Relaxed surfaces of La5FSi4Cu3GaBr (R-3m)

Miller indices refer to the conventional cell with roughly a = 4.2 Å, c = 133.1 Å. A slab's termination, or an adsorbate's site, needn't be the most stable one. Unless it was free, the lattice is the bulk crystal's, which may come from another functional.

A (0001) slab (2 Br, 6 Cu, 2 F, 2 Ga, 10 La and 8 Si atoms), relaxed in r2SCAN+rVV10:
30
Lattice="4.1746 0 0 -2.0873 3.6153 0 0 0 56.9112" pbc="T T F"
Br 0 0 7.812
La 2.087 1.205 9.732
Si 0 2.41 11.655
Cu 0 0 11.751
La 2.087 1.205 13.881
Si 0 0 15.899
Cu 0 2.41 15.973
La 2.087 1.205 18.043
Ga 0 0 20.116
Si 0 2.41 20.476
La 2.087 1.205 22.564
Cu 0 2.41 24.567
Si 0 0 24.744
La 2.087 1.205 26.659
F 0 2.41 27.735
F 2.087 1.205 29.176
La 0 2.41 30.252
Si 0 0 32.167
Cu 2.087 1.205 32.344
La 0 2.41 34.347
Si 2.087 1.205 36.435
Ga 0 0 36.795
La 0 2.41 38.869
Cu 2.087 1.205 40.938
Si 0 0 41.012
La 0 2.41 43.03
Cu 0 0 45.16
Si 2.087 1.205 45.256
La 0 2.41 47.179
Br 0 0 49.099

A (11-20) slab (10 Br, 30 Cu, 10 F, 10 Ga, 50 La and 40 Si atoms), relaxed in r2SCAN+rVV10:
150
Lattice="7.2306 0 0 2.4102 44.3232 0 0 0 23.9891" pbc="T T F"
Ga 7.212 8.156 7.605
Br 7.372 20.375 7.614
Br 2.269 23.948 7.614
Ga 2.429 36.167 7.605
Si 7.413 3.649 7.823
La 2.365 5.978 7.813
Si 4.762 8.078 7.768
La 2.386 10.297 7.82
Si 7.415 12.655 7.818
La 2.565 14.428 7.834
Si 4.759 16.714 7.839
La 2.428 18.456 7.767
La 7.212 25.868 7.767
Si 4.882 27.609 7.839
La 7.076 29.895 7.834
Si 2.226 31.668 7.818
La 7.255 34.027 7.82
Si 4.879 36.246 7.768
La 7.276 38.345 7.813
Si 2.228 40.674 7.823
La 2.464 1.789 8.007
La 7.177 42.534 8.007
F 4.746 0.67 8.051
Cu 5.101 3.93 8.057
Cu 5.116 12.415 8.076
Cu 7.063 16.369 8.064
Cu 2.578 27.954 8.064
Cu 4.525 31.908 8.076
Cu 4.54 40.393 8.057
F 4.894 43.653 8.051
Br 3.546 20.483 9.717
Br 6.095 23.84 9.717
Si 1.194 8.116 9.83
La 6.071 18.683 9.761
La 3.57 25.64 9.761
Si 8.447 36.207 9.83
F 1.214 0.747 9.941
La 6.07 1.805 9.873
Si 3.606 3.807 9.916
Cu 1.234 3.919 9.944
La 6.063 5.961 9.913
Ga 3.64 8.14 9.882
La 6.053 10.312 9.903
Cu 1.225 12.407 9.933
Si 3.583 12.391 9.899
Cu 3.665 16.642 9.948
Si 1.297 16.682 9.908
Si 8.344 27.641 9.908
Cu 5.976 27.682 9.948
Si 6.057 31.932 9.899
Cu 8.416 31.916 9.933
La 3.588 34.011 9.903
Ga 6.001 36.183 9.882
La 3.577 38.362 9.913
Cu 8.407 40.404 9.944
Si 6.034 40.516 9.916
La 3.571 42.518 9.873
F 8.426 43.576 9.941
La 6.052 14.485 9.983
La 3.589 29.838 9.983
F 4.816 0.716 11.995
La 2.452 1.82 11.995
Si 7.258 3.758 11.995
Cu 4.863 3.933 11.995
La 2.417 5.947 11.995
Si 4.836 8.114 11.995
Ga 7.275 8.131 11.995
La 2.42 10.304 11.995
Cu 4.848 12.334 11.995
Si 7.273 12.408 11.995
La 2.466 14.503 11.995
Cu 7.271 16.645 11.995
Si 4.875 16.79 11.995
La 2.441 18.676 11.995
Br 7.188 20.545 11.995
Br 2.453 23.778 11.995
La 7.199 25.647 11.995
Si 4.766 27.533 11.995
Cu 2.37 27.678 11.995
La 7.175 29.82 11.995
Si 2.368 31.915 11.995
Cu 4.792 31.989 11.995
La 7.22 34.019 11.995
Ga 2.366 36.192 11.995
Si 4.805 36.209 11.995
La 7.224 38.376 11.995
Cu 4.778 40.39 11.995
Si 2.383 40.565 11.995
La 7.189 42.503 11.995
F 4.825 43.607 11.995
F 1.214 0.747 14.048
Cu 1.234 3.919 14.045
La 6.052 14.485 14.006
Cu 3.665 16.642 14.041
Cu 5.976 27.682 14.041
La 3.589 29.838 14.006
Cu 8.407 40.404 14.045
F 8.426 43.576 14.048
La 6.07 1.805 14.116
Si 3.606 3.807 14.073
La 6.063 5.961 14.076
Ga 3.64 8.14 14.107
La 6.053 10.312 14.086
Cu 1.225 12.407 14.056
Si 3.583 12.391 14.09
Si 1.297 16.682 14.081
Si 8.344 27.641 14.081
Si 6.057 31.932 14.09
Cu 8.416 31.916 14.056
La 3.588 34.011 14.086
Ga 6.001 36.183 14.107
La 3.577 38.362 14.076
Si 6.034 40.516 14.073
La 3.571 42.518 14.116
Si 1.194 8.116 14.159
La 6.071 18.683 14.228
La 3.57 25.64 14.228
Si 8.447 36.207 14.159
Br 3.546 20.483 14.272
Br 6.095 23.84 14.272
F 4.746 0.67 15.938
Cu 5.101 3.93 15.932
Cu 5.116 12.415 15.913
Cu 7.063 16.369 15.925
Cu 2.578 27.954 15.925
Cu 4.525 31.908 15.913
Cu 4.54 40.393 15.932
F 4.894 43.653 15.938
La 2.464 1.789 15.982
La 7.177 42.534 15.982
Si 7.413 3.649 16.166
La 2.365 5.978 16.176
Si 4.762 8.078 16.221
La 2.386 10.297 16.169
Si 7.415 12.655 16.171
La 2.565 14.428 16.155
Si 4.759 16.714 16.151
La 2.428 18.456 16.222
La 7.212 25.868 16.222
Si 4.882 27.609 16.151
La 7.076 29.895 16.155
Si 2.226 31.668 16.171
La 7.255 34.027 16.169
Si 4.879 36.246 16.221
La 7.276 38.345 16.176
Si 2.228 40.674 16.166
Ga 7.212 8.156 16.384
Br 7.372 20.375 16.376
Br 2.269 23.948 16.376
Ga 2.429 36.167 16.384

A (01-12) slab (6 Br, 18 Cu, 6 F, 6 Ga, 30 La and 24 Si atoms), relaxed in r2SCAN+rVV10:
90
Lattice="4.1746 0 0 0 44.3886 0 0 0 28.4544" pbc="T T F"
Cu 0 3.575 8.2
Cu 2.087 27.691 8.198
Ga 2.087 36.291 8.225
Cu 0 12.313 8.623
Si 2.087 3.452 9.101
Si 0 27.553 9.112
Si 2.087 12.323 9.551
Br 2.087 19.892 9.553
Si 0 35.969 9.623
La 2.087 25.53 10.13
La 0 1.453 10.246
F 0 43.314 10.207
La 0 5.61 10.375
La 2.087 29.655 10.433
La 0 10.108 10.612
La 2.087 33.78 10.748
La 0 14.279 10.852
La 2.087 38.061 11.005
La 0 18.429 11.11
Br 0 23.468 11.113
La 2.087 42.267 11.231
F 2.087 0.364 11.292
Cu 2.087 3.565 11.469
Si 2.087 7.776 11.458
Cu 0 27.457 11.492
Si 0 31.58 11.738
Cu 2.087 12.103 11.894
Ga 0 35.868 12.04
Si 2.087 16.456 12.16
Si 0 40.247 12.191
Si 0 3.355 12.653
Si 2.087 27.261 12.666
Ga 0 7.765 12.773
Cu 2.087 31.567 12.962
Si 0 12.094 13.084
Si 2.087 35.784 13.254
Cu 0 16.283 13.373
Cu 2.087 40.014 13.397
Br 0 20.176 13.513
F 2.087 43.218 13.511
La 2.087 1.378 13.749
La 0 25.228 13.714
La 2.087 5.484 13.928
La 0 29.386 14.029
La 2.087 9.887 14.117
La 0 33.52 14.338
La 2.087 14.021 14.426
La 0 37.923 14.527
La 2.087 18.179 14.74
La 0 42.029 14.706
F 0 0.189 14.944
Br 2.087 23.231 14.941
Cu 0 3.393 15.057
Cu 2.087 27.124 15.082
Si 0 7.624 15.2
Si 2.087 31.313 15.371
Cu 0 11.84 15.493
Ga 2.087 35.642 15.681
Si 0 16.146 15.788
Si 2.087 40.052 15.801
Si 2.087 3.16 16.264
Si 0 26.951 16.294
Ga 2.087 7.54 16.414
Cu 0 31.304 16.561
Si 2.087 11.827 16.716
Cu 2.087 15.95 16.962
Si 0 35.631 16.997
Cu 0 39.842 16.985
La 0 1.14 17.224
F 0 43.043 17.162
Br 2.087 19.939 17.341
La 2.087 24.978 17.344
La 0 5.346 17.449
La 2.087 29.128 17.602
La 0 9.627 17.707
La 2.087 33.299 17.842
La 0 13.752 18.021
La 2.087 37.797 18.08
F 2.087 0.094 18.247
La 2.087 41.954 18.208
La 0 17.877 18.324
Si 2.087 7.438 18.831
Br 0 23.515 18.902
Si 0 31.084 18.904
Si 2.087 15.854 19.342
Si 0 39.955 19.354
Cu 2.087 31.094 19.832
Ga 0 7.117 20.23
Cu 0 15.716 20.256
Cu 2.087 39.832 20.254

A (10-11) slab (6 Br, 18 Cu, 6 F, 6 Ga, 30 La and 24 Si atoms), relaxed in r2SCAN+rVV10:
90
Lattice="4.1746 0 0 -2.0873 44.3395 0 0 0 29.5697" pbc="T T F"
Cu 2.087 12.377 8.122
Br 0 19.906 8.346
Cu 2.087 3.69 8.438
Si 0 12.468 9.047
Si 0 3.641 9.346
Ga 2.087 36.416 9.423
La 2.087 18.639 10.056
Cu 2.087 27.833 10.147
La 2.087 14.522 10.177
La 2.087 10.366 10.302
La 2.087 5.892 10.44
La 2.087 1.75 10.654
Si 0 36.218 10.845
F 0 43.57 10.818
Si 0 27.781 11.072
Si 0 16.792 11.298
Si 0 8.128 11.351
Cu 0 12.46 11.406
Cu 0 3.952 11.7
F 0 0.754 11.789
La 2.087 42.615 11.929
La 2.087 38.415 12.049
La 2.087 29.991 12.196
La 2.087 34.132 12.15
Br 2.087 20.633 12.268
La 2.087 25.856 12.266
Cu 2.087 16.738 12.518
Si 2.087 12.557 12.595
Ga 2.087 8.228 12.661
Si 2.087 3.84 12.899
Si 0 40.687 13.054
Si 0 32.023 13.327
Ga 0 36.321 13.262
Br 0 23.899 13.447
Cu 0 27.894 13.45
La 0 18.753 13.696
La 0 10.454 13.819
La 0 14.588 13.77
La 0 6.062 13.999
F 2.087 43.75 14.126
La 0 1.965 14.156
Cu 2.087 40.555 14.276
Cu 2.087 32.122 14.549
Si 2.087 36.333 14.479
Si 2.087 27.805 14.636
Si 2.087 16.829 14.934
Cu 2.087 12.513 15.021
Si 2.087 8.301 15.091
Cu 2.087 4.079 15.294
F 2.087 0.885 15.444
La 0 42.669 15.414
La 0 38.572 15.57
La 0 30.046 15.8
La 0 34.18 15.751
La 0 25.881 15.874
Cu 0 16.74 16.12
Br 0 20.735 16.122
Si 0 12.611 16.243
Ga 0 8.314 16.308
Si 0 3.947 16.515
Si 2.087 40.794 16.67
Ga 2.087 36.407 16.909
Si 2.087 32.078 16.975
Cu 2.087 27.896 17.051
La 2.087 18.778 17.303
Br 2.087 24.002 17.302
La 2.087 10.503 17.42
La 2.087 14.644 17.374
La 2.087 6.219 17.52
La 2.087 2.019 17.641
F 0 43.88 17.781
Cu 0 40.682 17.87
Cu 0 32.175 18.164
Si 0 36.507 18.219
Si 0 27.843 18.272
Si 0 16.853 18.498
Si 0 8.416 18.725
F 0 1.064 18.752
La 2.087 42.884 18.916
La 2.087 38.742 19.13
La 2.087 34.268 19.267
Cu 2.087 16.801 19.422
La 2.087 30.112 19.392
La 2.087 25.996 19.514
Ga 2.087 8.218 20.146
Si 0 40.993 20.224
Si 0 32.166 20.523
Cu 2.087 40.944 21.132
Br 0 24.729 21.223
Cu 2.087 32.257 21.448

A (01-15) slab (6 Br, 18 Cu, 6 F, 6 Ga, 30 La and 24 Si atoms), relaxed in r2SCAN+rVV10 with the first 54 atoms held:
90
Lattice="4.1746 0 0 2.0873 44.7309 0 0 0 30.8866" pbc="T T F"
La 4.175 40.19 12.216
Ga 2.087 33.537 12.528
Si 4.175 24.999 12.583
F 4.175 42.685 12.555
La 4.175 7.718 12.666
Br 2.087 18.013 12.85
Cu 2.087 1.092 12.982
La 4.175 11.839 13.226
Cu 4.175 29.277 13.165
Si 2.087 38.134 13.153
Si 2.087 5.138 13.532
La 2.087 22.933 13.518
La 4.175 15.954 13.786
Si 4.175 33.748 13.773
Cu 2.087 9.61 14.14
La 2.087 27.048 14.078
Si 4.175 0.753 14.152
Cu 4.175 37.795 14.323
Br 4.175 20.874 14.455
La 2.087 31.169 14.638
Si 2.087 13.888 14.721
F 4.175 40.933 14.749
Ga 4.175 5.35 14.777
Cu 4.175 24.772 14.985
La 4.175 43.428 15.088
La 2.087 35.647 15.247
Si 4.175 9.521 15.344
Si 4.175 28.879 15.543
La 2.087 2.752 15.64
La 2.087 39.703 15.798
Cu 4.175 13.627 15.902
Ga 4.175 33.05 16.11
F 2.087 42.198 16.137
La 2.087 7.231 16.249
Si 2.087 24.512 16.165
Br 4.175 17.526 16.432
Cu 4.175 0.605 16.564
Cu 2.087 28.79 16.747
Si 4.175 37.647 16.735
La 2.087 11.352 16.809
Si 4.175 4.651 17.114
La 4.175 22.446 17.101
La 2.087 15.467 17.368
Si 2.087 33.261 17.355
Si 2.087 0.266 17.734
Cu 4.175 9.123 17.722
La 4.175 26.561 17.66
Cu 2.087 37.308 17.905
Br 2.087 20.387 18.037
La 4.175 30.682 18.22
Si 4.175 13.401 18.303
F 2.087 40.446 18.332
Ga 2.087 4.863 18.359
La 2.087 42.941 18.671
Cu 4.175 25.788 8.138
Si 2.087 25.572 9.036
Ga 4.175 33.704 9.003
Cu 4.175 1.441 9.755
La 4.175 23.503 9.924
Si 2.087 34.337 10.236
La 4.175 27.566 10.509
Si 2.087 1.21 10.617
Br 2.087 21.401 10.751
Cu 4.175 10.047 10.867
La 4.175 31.635 11.185
F 2.087 41.318 11.302
Cu 2.087 25.313 11.418
La 2.087 43.856 11.58
La 4.175 36.035 11.733
Si 2.087 9.944 11.797
Si 2.087 29.363 11.95
La 4.175 3.235 12.133
La 4.175 35.165 18.754
Si 2.087 9.037 18.936
Si 2.087 28.456 19.09
La 4.175 2.365 19.153
La 4.175 39.274 19.307
Cu 2.087 13.087 19.469
F 4.175 41.813 19.584
La 4.175 6.765 19.702
Cu 4.175 28.353 20.02
Br 2.087 16.998 20.136
Si 2.087 37.189 20.269
La 4.175 10.834 20.377
Si 2.087 4.062 20.65
La 4.175 14.897 20.962
Cu 4.175 36.959 21.132
Ga 4.175 4.696 21.884
Si 2.087 12.828 21.85
Cu 4.175 12.612 22.748

A (11-23) slab (10 Br, 30 Cu, 10 F, 10 Ga, 50 La and 40 Si atoms), relaxed in r2SCAN+rVV10 with the first 56 atoms held:
150
Lattice="7.2306 0 0 -1.2051 44.3723 0 0 0 25.9213" pbc="T T F"
Si 0 3.312 11.05
Cu 4.82 3.49 11.059
La 2.41 5.491 11.153
Si 4.82 7.569 11.251
Ga 0 7.946 11.268
La 2.41 10.006 11.365
Cu 4.82 12.077 11.463
Si 0 12.15 11.466
La 2.41 14.16 11.561
Cu 0 16.29 11.661
Si 4.82 16.389 11.666
La 2.41 18.308 11.756
Br 0 20.22 11.846
Br 2.41 23.269 11.99
La 0 25.18 12.08
Si 4.82 27.099 12.17
Cu 2.41 27.198 12.175
La 0 29.328 12.275
Si 2.41 31.338 12.37
Cu 4.82 31.411 12.373
La 0 33.483 12.471
Ga 2.41 35.542 12.568
Si 4.82 35.919 12.586
La 0 37.997 12.684
Cu 4.82 39.999 12.778
Si 2.41 40.177 12.786
La 0 42.086 12.876
F 4.82 43.162 12.927
F 1.205 0.228 12.995
La 6.025 1.305 13.045
Si 3.615 3.213 13.135
Cu 1.205 3.391 13.143
La 6.025 5.393 13.238
Si 1.205 7.471 13.336
Ga 3.615 7.848 13.353
La 6.025 9.908 13.45
Cu 1.205 11.979 13.548
Si 3.615 12.052 13.551
La 6.025 14.062 13.646
Cu 3.615 16.192 13.746
Si 1.205 16.291 13.751
La 6.025 18.21 13.841
Br 3.615 20.122 13.931
Br 6.025 23.17 14.075
La 3.615 25.082 14.165
Si 1.205 27.001 14.255
Cu 6.025 27.1 14.26
La 3.615 29.23 14.36
Si 6.025 31.24 14.455
Cu 1.205 31.313 14.458
La 3.615 33.385 14.556
Ga 6.025 35.444 14.653
Si 1.205 35.821 14.671
La 3.615 37.899 14.769
Cu 1.205 39.901 14.863
Si 6.025 40.079 14.871
Br 2.29 23.67 7.629
La 0.033 25.619 7.858
Si 4.916 27.328 8.022
La -0.102 29.624 8.107
Cu 2.605 27.607 8.245
Si 2.25 31.466 8.203
Ga 2.449 35.906 8.201
La 0.034 33.772 8.325
Si 4.9 36.008 8.378
Cu 4.556 31.635 8.458
La 0.066 38.075 8.509
Si 2.249 40.41 8.616
Cu 4.563 40.125 8.836
Si 3.787 3.328 8.929
La -0.035 42.263 8.865
F 1.14 0.34 9.018
La 6.077 1.462 9.026
Ga 3.599 7.917 9.046
F 4.905 43.382 8.962
La 5.962 5.688 9.07
Cu 1.475 3.594 9.186
Si 1.14 7.704 9.154
La 6.014 10.022 9.3
Si 3.798 12.289 9.365
La 6.11 14.227 9.474
Cu 1.486 12.161 9.603
Si 1.082 16.504 9.583
La 6.03 18.337 9.705
Br 3.712 20.183 9.72
Br 6.142 23.488 9.692
Cu 3.391 16.258 9.792
La 3.609 25.251 9.855
Si 1.158 27.261 10.089
Cu 6.019 27.315 10.128
La 3.62 29.442 10.224
Cu 1.215 31.519 10.322
Si 6.083 31.53 10.28
La 3.613 33.632 10.393
Si 1.239 35.887 10.436
Ga 6.022 35.772 10.488
La 3.595 38.017 10.597
Cu 1.2 40.061 10.727
Si 6.057 40.188 10.698
La 3.591 42.172 10.737
F 1.2 43.218 10.85
F 4.837 0.337 10.92
La 2.452 1.381 10.904
La 3.574 42.01 15.017
F 1.188 43.053 15.002
F 4.826 0.172 15.072
La 2.434 1.218 15.184
Si -0.031 3.203 15.223
Cu 4.825 3.329 15.195
La 2.431 5.373 15.325
Ga 0.003 7.618 15.433
Si 4.787 7.504 15.486
La 2.413 9.758 15.528
Si -0.058 11.86 15.641
Cu 4.811 11.871 15.599
La 2.405 13.949 15.697
Cu 0.006 16.076 15.794
Si 4.868 16.129 15.833
La 2.416 18.139 16.067
Cu 2.635 27.133 16.13
Br -0.117 19.902 16.229
Br 2.314 23.207 16.201
La -0.004 25.053 16.216
Si 4.943 26.887 16.338
Cu 4.539 31.229 16.318
La -0.084 29.163 16.447
Si 2.228 31.102 16.556
La 0.012 33.369 16.622
Cu 4.55 39.797 16.735
Si 4.886 35.686 16.767
Ga 2.427 35.473 16.875
La 0.064 37.702 16.851
La -0.052 41.928 16.895
F 4.886 43.05 16.904
F 1.12 0.009 16.96
Si 2.238 40.062 16.992
La 6.06 1.128 17.056
Cu 1.463 3.265 17.085
Si 3.777 2.98 17.305
La 5.959 5.315 17.412
Si 1.125 7.382 17.544
Cu 1.47 11.755 17.463
La 5.991 9.619 17.596
Ga 3.576 7.484 17.72
Si 3.776 11.924 17.719
Cu 3.42 15.784 17.677
La 6.128 13.766 17.815
Si 1.11 16.062 17.899
La 5.992 17.772 18.063
Br 3.736 19.721 18.292

A (11-26) slab (10 Br, 30 Cu, 10 F, 10 Ga, 50 La and 40 Si atoms), relaxed in r2SCAN+rVV10 with the first 66 atoms held:
150
Lattice="7.2306 0 0 2.4102 44.5193 0 0 0 27.8223" pbc="T T F"
Br 7.231 19.37 11.69
La 3.615 41.359 11.665
F 8.436 42.432 11.766
F 3.615 43.866 11.901
La 6.025 0.42 12.002
Br 2.41 22.409 11.976
Si 3.615 2.322 12.181
Cu 1.205 2.499 12.198
La 7.231 24.314 12.156
Si 4.82 26.227 12.336
Cu 2.41 26.325 12.345
La 6.025 4.494 12.385
La 7.231 28.448 12.545
Si 1.205 6.566 12.58
Ga 3.615 6.941 12.616
Si 2.41 30.452 12.734
Cu 4.82 30.525 12.741
La 6.025 8.994 12.809
La 7.231 32.589 12.935
Cu 1.205 11.059 13.004
Si 3.615 11.132 13.011
Ga 2.41 34.642 13.128
La 6.025 13.135 13.199
Si 4.82 35.018 13.164
Cu 3.615 15.258 13.399
Si 1.205 15.356 13.408
La 7.231 37.089 13.359
Cu 4.82 39.084 13.547
La 6.025 17.269 13.589
Si 2.41 39.261 13.563
La 7.231 41.164 13.743
Br 3.615 19.175 13.768
F 4.82 42.237 13.844
F 7.231 43.67 13.979
La 2.41 0.224 14.08
Br 6.025 22.213 14.054
La 3.615 24.118 14.234
Si 7.231 2.126 14.259
Cu 4.82 2.304 14.276
Si 8.436 26.031 14.414
Cu 6.025 26.13 14.423
La 2.41 4.299 14.464
La 3.615 28.253 14.623
Si 4.82 6.37 14.659
Ga 7.231 6.746 14.694
Si 6.025 30.256 14.812
Cu 8.436 30.329 14.819
La 2.41 8.798 14.887
La 3.615 32.394 15.013
Cu 4.82 10.863 15.082
Si 7.231 10.936 15.089
Ga 6.025 34.446 15.206
Si 8.436 34.822 15.242
La 2.41 12.939 15.277
La 3.615 36.893 15.437
Cu 7.231 15.062 15.477
Si 4.82 15.161 15.487
Cu 8.436 38.888 15.625
Si 6.025 39.066 15.642
La 2.41 17.074 15.667
Br 7.231 18.979 15.846
La 3.615 40.968 15.821
F 8.436 42.041 15.922
Br 2.41 22.017 16.132
F 3.615 43.475 16.057
La 6.025 0.028 16.158
Br 2.285 22.999 7.671
La 7.256 24.945 7.961
Si 4.918 26.658 8.198
Cu 2.608 26.93 8.438
La 7.127 28.943 8.395
Si 2.251 30.772 8.576
Cu 4.556 30.936 8.841
La 7.27 33.077 8.808
Ga 2.452 35.216 8.784
Si 4.904 35.296 8.963
La 7.299 37.374 9.196
Si 2.258 39.697 9.427
Cu 4.569 39.418 9.629
Br 6.121 22.745 9.698
La 7.209 41.557 9.763
La 3.607 24.512 9.942
F 4.91 42.634 9.901
F 7.151 43.994 10.016
La 2.444 0.557 10.083
Si 0.165 2.448 10.074
Cu 5.086 2.692 10.334
La 2.344 4.787 10.311
Cu 6.018 26.544 10.304
Si 8.385 26.492 10.26
Ga 7.213 7.019 10.397
Si 4.754 6.807 10.493
La 3.622 28.663 10.505
La 2.393 9.11 10.749
Si 6.085 30.747 10.655
Cu 8.446 30.729 10.696
Si 7.414 11.392 10.92
La 3.614 32.838 10.866
Si 8.471 35.089 11.015
La 2.495 13.315 11.124
Ga 6.025 34.975 11.063
Cu 5.104 11.23 11.152
Si 4.658 15.626 11.33
La 3.597 37.211 11.269
Cu 6.97 15.333 11.534
Cu 8.437 39.255 11.508
Si 6.066 39.377 11.483
La 2.36 17.46 11.561
Si 3.574 2.011 16.34
Cu 1.203 2.133 16.315
La 7.281 23.928 16.261
Cu 2.67 26.055 16.288
Si 4.983 25.762 16.493
La 6.043 4.176 16.553
La 7.145 28.073 16.698
Cu 4.537 30.158 16.67
Si 1.169 6.298 16.808
Ga 3.616 6.413 16.76
Si 2.226 29.996 16.902
La 6.027 8.549 16.956
Cu 1.195 10.658 17.127
La 7.247 32.278 17.073
Si 3.556 10.641 17.167
La 6.019 12.725 17.317
Si 4.887 34.581 17.329
Ga 2.428 34.369 17.426
Cu 3.623 14.844 17.518
La 7.297 36.6 17.512
Cu 4.555 38.695 17.489
Si 1.256 14.896 17.562
Si 2.245 38.939 17.748
La 7.197 40.831 17.74
F 4.9 41.913 17.806
La 6.034 16.876 17.88
F 7.141 43.274 17.922
Br 3.52 18.643 18.124
La 4.842 44.35 18.059
Cu 5.071 1.97 18.193
Si 0.152 1.691 18.396
La 2.341 4.014 18.627
Si 4.736 6.092 18.859
Ga 7.188 6.171 19.038
La 2.37 8.311 19.014
Cu 5.084 10.452 18.982
Si 7.39 10.616 19.247
La 2.514 12.445 19.427
Cu 7.033 14.458 19.384
Si 4.722 14.73 19.624
La 2.385 16.443 19.861
Br 7.356 18.389 20.151

A (11-26) slab (10 Br, 30 Cu, 10 F, 10 Ga, 50 La and 40 Si atoms), relaxed in r2SCAN+rVV10 with the first 58 atoms held:
150
Lattice="7.2306 0 0 2.4102 44.5193 0 0 0 25.8954" pbc="T T F"
Cu 1.205 11.842 11.001
Si 3.615 11.915 11.008
Ga 2.41 35.425 11.126
La 6.025 13.918 11.197
Si 4.82 35.801 11.161
Cu 3.615 16.041 11.397
Si 1.205 16.139 11.406
La 7.231 37.872 11.356
Cu 4.82 39.867 11.544
La 6.025 18.052 11.586
Si 2.41 40.044 11.561
La 7.231 41.947 11.74
Br 3.615 19.957 11.766
F 4.82 43.02 11.841
F 7.231 44.453 11.976
La 2.41 1.007 12.077
Br 6.025 22.996 12.052
La 3.615 24.901 12.231
Si 7.231 2.909 12.256
Cu 4.82 3.087 12.273
Si 8.436 26.814 12.411
Cu 6.025 26.913 12.421
La 2.41 5.082 12.461
La 3.615 29.036 12.621
Si 4.82 7.153 12.656
Ga 7.231 7.529 12.691
Si 6.025 31.039 12.809
Cu 8.436 31.112 12.816
La 2.41 9.581 12.885
La 3.615 33.176 13.011
Cu 4.82 11.646 13.079
Si 7.231 11.719 13.086
Ga 6.025 35.229 13.204
Si 8.436 35.605 13.239
La 2.41 13.722 13.275
La 3.615 37.676 13.434
Cu 7.231 15.845 13.475
Si 4.82 15.944 13.484
Cu 8.436 39.671 13.622
Si 6.025 39.849 13.639
La 2.41 17.857 13.664
Br 7.231 19.762 13.844
La 3.615 41.751 13.818
F 8.436 42.824 13.919
Br 2.41 22.8 14.13
F 3.615 44.258 14.054
La 6.025 0.811 14.155
Si 3.615 2.713 14.334
La 7.231 24.706 14.309
Cu 1.205 2.891 14.351
La 6.025 4.886 14.539
Si 4.82 26.619 14.489
Cu 2.41 26.717 14.499
Si 1.205 6.957 14.734
La 7.231 28.84 14.699
Ga 3.615 7.333 14.77
Si 2.41 30.843 14.887
Cu 4.82 30.916 14.894
Br 5.906 23.603 7.715
La 3.648 25.539 8.034
La 2.537 1.556 8.113
Si 7.347 3.247 8.112
La 2.349 5.626 8.32
Ga 7.198 7.808 8.317
Si 8.532 27.24 8.277
Cu 5.057 3.426 8.37
Si 4.748 7.706 8.482
Cu 6.22 27.497 8.512
La 3.516 29.529 8.467
Si 5.864 31.379 8.656
La 2.395 9.92 8.752
Si 7.414 12.196 8.919
Cu 8.173 31.52 8.915
La 3.647 33.667 8.881
Ga 6.046 35.794 8.923
F 4.083 0.036 9.033
La 2.503 14.09 9.116
Si 8.506 35.947 9.064
Cu 5.109 11.994 9.157
Si 4.698 16.364 9.332
La 3.676 37.968 9.253
Cu 7.005 16.087 9.527
La 2.413 18.181 9.54
Si 5.921 40.228 9.472
Br 7.326 20.025 9.644
Cu 8.23 40.016 9.663
F 1.372 0.104 9.761
Br 2.529 23.323 9.766
La 3.675 42.083 9.79
La 6.041 1.098 9.992
La 7.226 25.076 10.014
Cu 1.199 3.302 10.24
Si 3.588 3.306 10.221
F 8.804 43.211 10.238
Si 4.773 27.073 10.339
La 6.048 5.368 10.375
Cu 2.403 27.126 10.38
Si 1.175 7.505 10.533
Ga 3.625 7.606 10.601
La 7.235 29.245 10.574
Si 2.466 31.324 10.729
La 6.037 9.743 10.812
Cu 4.827 31.312 10.772
La 7.212 33.428 10.934
La 6.044 9.33 14.962
Cu 1.199 11.446 15.124
La 7.219 33.015 15.083
Si 3.559 11.434 15.166
La 6.021 13.513 15.322
Ga 2.401 35.152 15.295
Si 4.851 35.253 15.362
Cu 3.622 15.631 15.515
La 7.208 37.39 15.52
Si 1.253 15.684 15.556
Si 2.438 39.452 15.674
Cu 4.826 39.456 15.656
F 6.862 44.066 15.658
La 6.03 17.682 15.882
La 7.215 41.659 15.903
La 2.35 0.675 16.106
Br 3.497 19.434 16.13
F 4.654 42.654 16.135
Cu 5.026 2.742 16.232
Br 5.93 22.733 16.251
Si 7.335 2.529 16.423
La 3.612 24.576 16.355
Cu 6.251 26.671 16.368
La 2.35 4.79 16.642
Si 8.558 26.394 16.563
Cu 8.147 30.764 16.738
Si 4.75 6.811 16.832
La 3.523 28.668 16.78
F 9.173 42.722 16.863
Ga 7.21 6.964 16.972
La 2.378 9.09 17.015
Cu 5.083 11.238 16.981
Si 5.842 30.562 16.976
La 3.63 32.838 17.143
Si 7.392 11.379 17.239
La 2.51 13.229 17.428
Cu 7.036 15.261 17.383
Si 8.508 35.052 17.414
Cu 8.199 39.332 17.525
Si 4.724 15.518 17.619
Ga 6.058 34.95 17.578
La 3.676 37.132 17.576
Si 5.909 39.511 17.784
La 3.489 41.202 17.783
La 2.377 17.219 17.862
Br 7.351 19.154 18.18
